Relaxed crystal structures

WTeSe (P63mc), relaxed in r2SCAN+D4:
{"group": "P6_3mc", "cell": {"a": 3.42, "c": 13.72}, "sites": [["W", "2b", "1/3", "2/3", 0.25], ["Se", "2b", "1/3", "2/3", 0.6328], ["Te", "2b", "1/3", "2/3", 0.8855]]}

WO3 (P21/m), relaxed in r2SCAN+D4:
{"group": "P2_1/m", "cell": {"a": 3.782, "b": 3.724, "c": 7.298, "beta": 103.73}, "sites": [["W", "2e", 0.1312, 0.25, 0.2092], ["O", "2e", 0.0602, 0.75, 0.1355], ["O", "2e", 0.59, 0.25, 0.1701], ["O", "2e", 0.2247, 0.25, 0.4463]]}

W2O4NCl (Pm), relaxed in r2SCAN+D4:
{"group": "Pm", "cell": {"a": 3.873, "b": 3.764, "c": 8.789, "beta": 102.15}, "sites": [["W", "1a", 0.1051, 0, 0.1488], ["W", "1b", 0.8357, 0.5, 0.8388], ["Cl", "1a", 0.1541, 0, 0.4138], ["N", "1a", 0.927, 0, 0.9206], ["O", "1b", 0.0387, 0.5, 0.1344], ["O", "1a", 0.5585, 0, 0.1548], ["O", "1b", 0.3845, 0.5, 0.8665], ["O", "1b", 0.7682, 0.5, 0.6431]]}

W3Te2SeS3 (Cm), relaxed in r2SCAN+D4:
{"group": "Cm", "cell": {"a": 5.734, "b": 9.931, "c": 6.916, "beta": 105.88}, "sites": [["W", "2a", 0.3263, 0, 0], ["W", "4b", 0.8317, 0.1648, -0.0007], ["Se", "2a", 0.0795, 0, 0.2515], ["Te", "4b", 0.0914, 0.3331, 0.2866], ["S", "2a", 0.922, 0, 0.7711], ["S", "4b", 0.923, 0.3337, 0.7776]]}

W2TeSeS2 (Pmn21), relaxed in r2SCAN+D4:
{"group": "Pmn2_1", "cell": {"a": 3.292, "b": 5.689, "c": 13.188}, "sites": [["W", "2a", 0, 0.4183, 0.25], ["W", "2a", 0, 0.0891, 0.7494], ["Te", "2a", 0, 0.0812, 0.3951], ["Se", "2a", 0, 0.4185, 0.8775], ["S", "2a", 0, 0.0828, 0.1374], ["S", "2a", 0, 0.4208, 0.6344]]}

W3Te2S4 (Cm), relaxed in r2SCAN+D4:
{"group": "Cm", "cell": {"a": 5.69, "b": 9.852, "c": 6.925, "beta": 105.45}, "sites": [["W", "2a", 0.327, 0, 0], ["W", "4b", 0.8383, 0.1628, -0.0011], ["S", "2a", 0.0747, 0, 0.2272], ["Te", "4b", 0.0946, 0.333, 0.2868], ["S", "2a", 0.9266, 0, 0.7652], ["S", "4b", 0.929, 0.3338, 0.7782]]}

WTeS (P63mc), relaxed in r2SCAN+D4:
{"group": "P6_3mc", "cell": {"a": 3.348, "c": 13.285}, "sites": [["W", "2b", "1/3", "2/3", 0.25], ["S", "2b", "1/3", "2/3", 0.6392], ["Te", "2b", "1/3", "2/3", 0.893]]}

W2TeSeS2 (Pmn21), relaxed in r2SCAN:
{"group": "Pmn2_1", "cell": {"a": 3.304, "b": 5.71, "c": 13.645}, "sites": [["W", "2a", 0, 0.4179, 0.25], ["W", "2a", 0, 0.0893, 0.7496], ["Te", "2a", 0, 0.0811, 0.3904], ["Se", "2a", 0, 0.4188, 0.8729], ["S", "2a", 0, 0.0822, 0.1413], ["S", "2a", 0, 0.4207, 0.6385]]}

W2TeSeS2 (Pmn21), relaxed in vdW-DF3-opt2:
{"group": "Pmn2_1", "cell": {"a": 3.286, "b": 5.677, "c": 12.989}, "sites": [["W", "2a", 0, 0.4186, 0.25], ["W", "2a", 0, 0.0886, 0.7492], ["Te", "2a", 0, 0.0814, 0.3989], ["Se", "2a", 0, 0.4179, 0.8813], ["S", "2a", 0, 0.0835, 0.1344], ["S", "2a", 0, 0.4207, 0.6315]]}
